Crystal record: Cu3MgCd2P4 (P-42m)

This crystal was derived from Cu3Zn3P4 (P-43m; itself a randomly generated crystal) by replacing Zn by Cd, then replacing 33.3% of the Cd by Mg in an ordered pattern.

The geometry is from PBEsol (VASP, 500 eV cutoff) under symmetry constraints. Values from the machine-learned potential SevenNet-0 follow a separate relaxation.

Computing times, on virtual CPUs of a shared server
Method | k-points | One run
PBEsol (VASP) | 6×6×6 | 4.5 min on 1 CPU
LAK (VASP) | 6×6×6 | 11 min on 4 CPUs
SevenNet-0 | n/a | under 1 s on 1 CPU
One run is the wall time to compute the 10-atom cell from scratch, at fixed geometry with those k-points, plus any analysis of its bands, orbitals and charges, which differs between methods.

A machine-learned potential finds that this structure, once disturbed, distorts and gains at least 17 meV per atom. The density of states is a broadened average over interpolated bands, and can be 20% or more from the value at the Fermi level itself. The formation energy's elemental references include orthorhombic P. The k-mesh alone can make changes of about 3% in the density of states, so its trend here is hardly resolved.

The crystal is tetragonal (P-42m). Its primitive cell in extended XYZ format, in Å:
10
Lattice="5.6919 0 0 0 5.6919 0 0 0 5.5618" pbc="T T T"
P 1.17 1.17 1.105
P 4.522 4.522 1.105
P 4.522 1.17 4.457
P 1.17 4.522 4.457
Cu 2.846 0 0
Cu 0 2.846 0
Cu 0 0 2.781
Mg 2.846 2.846 0
Cd 2.846 0 2.781
Cd 0 2.846 2.781

Property | PBEsol | SevenNet-0
Formation energy (eV/atom) | 0.015 | −0.057
Volume per atom (Å³) | 18.02 | 18.59
Bulk modulus (GPa) | n/a | 80
Density of states within 0.4 eV of E_F (states/eV per atom) | 0.46 | n/a

It has no band gap in PBEsol, and the states at the Fermi level are mainly P p and Cu d.

At 0 K, SevenNet-0 finds no imaginary vibration in a supercell of 80 atoms.